Relaxed point defects in AlPt2Ga2 (P-3m1)

Each is one defect in a periodic cell, named by the atoms that it adds and removes. Nearby atoms may have rearranged, and its site needn't be the most stable one. Unless it was free, the lattice is the bulk crystal's, which may come from another functional.

One interstitial H atom (Al3Ga6HPt6), relaxed in r2SCAN with the lattice free:
16
Lattice="0.0612 -0.0353 5.1811 6.4154 3.7575 0.0496 -6.369 3.6771 -0.0993" pbc="T T T"
Al -2.05 3.791 0.008
Al 2.196 3.791 0.058
Al 0.061 0.068 0.186
Pt -4.157 2.503 0.745
Pt 0.035 2.552 0.865
Pt 4.312 2.605 0.914
Ga -2.12 1.327 1.796
Ga 0.097 5.039 1.845
Ga 2.189 1.308 1.895
Ga -4.183 2.518 3.286
Ga -2.049 6.075 3.313
Ga 0.218 2.649 3.363
H -0.785 0.556 3.504
Pt -1.983 1.248 4.305
Pt 2.229 1.28 4.427
Pt 0.142 5.019 4.377
